Trigonal CsGaPH from first principles

This crystal was derived from NaGaPH (P3m1; itself a constructed crystal) by replacing Na by Cs.

We optimised the atoms and lattice with plane-wave r2SCAN in VASP, keeping the symmetry. We then ran the hybrid HSE06 (VASP) on the result.

Computing times, on virtual CPUs of a shared Intel Xeon server
Method | k-points | One run
r2SCAN (VASP) | 8×8×5 | not given
MS2 (GPAW) | 8×8×5 | 59 s on 2 CPUs
TASK (VASP) | 8×8×5 | not given
HSE06 (VASP) | 5×5×3 | not given
DD-RSH-CAM (VASP) | 5×5×3 | not given
One run is the wall time to compute the 4-atom cell from scratch, at fixed geometry with those k-points, plus any analysis of its bands, orbitals and charges, which differs between methods. One run of DD-RSH-CAM (VASP) leaves out the run for its permittivity.

The formation energy's elemental references include orthorhombic P. A mobility here is the drift mobility that phonons alone allow, with no impurities, defects or alloy disorder; a Hall mobility can be 0.6 to 2 times that. It is from the Boltzmann equation at the r2SCAN geometry, with bands fitted to a separate HSE06 run and spin–orbit coupling added. The phonons and couplings are PBEsol's, as the program for them takes no meta-GGA. The phonons are adjusted to match the speeds of sound and zone-centre vibrations of r2SCAN (VASP), and PBEsol's permittivity is lowered by a rule tuned to measured ones. In tests with r2SCAN the mobility was 0.7 to 1.2 times the highest measured one for the purest crystals (Si, Ge, GaAs and InP). Across 33 crystals this ratio was typically 1.3, as it was with PBEsol, and between 0.8 and 5 in four cases out of five. A change of under about 10% can be numerical.

The crystal is trigonal, P3m1 (No. 156), with a = 3.999 Å, c = 6.661 Å. Its sites are H 1b (1/3, 2/3, 0.237); Cs 1a (0, 0, 0.000); P 1c (2/3, 1/3, 0.589); Ga 1b (1/3, 2/3, 0.481).

At 0 K, r2SCAN finds no imaginary vibration at the zone centre.

Property | Method and value
Band gap (eV) | r2SCAN gives 1.80, HSE06 gives 2.32
Formation energy (eV/atom) | r2SCAN gives −0.444
Volume per atom (Å³) | r2SCAN gives 23.06
Electron mobility at 300 K (mean over directions), in cm²/(V s) | r2SCAN gives 344

In r2SCAN the gap is direct; the valence edge is mainly P p and H s; the conduction edge is mainly Ga s and P s.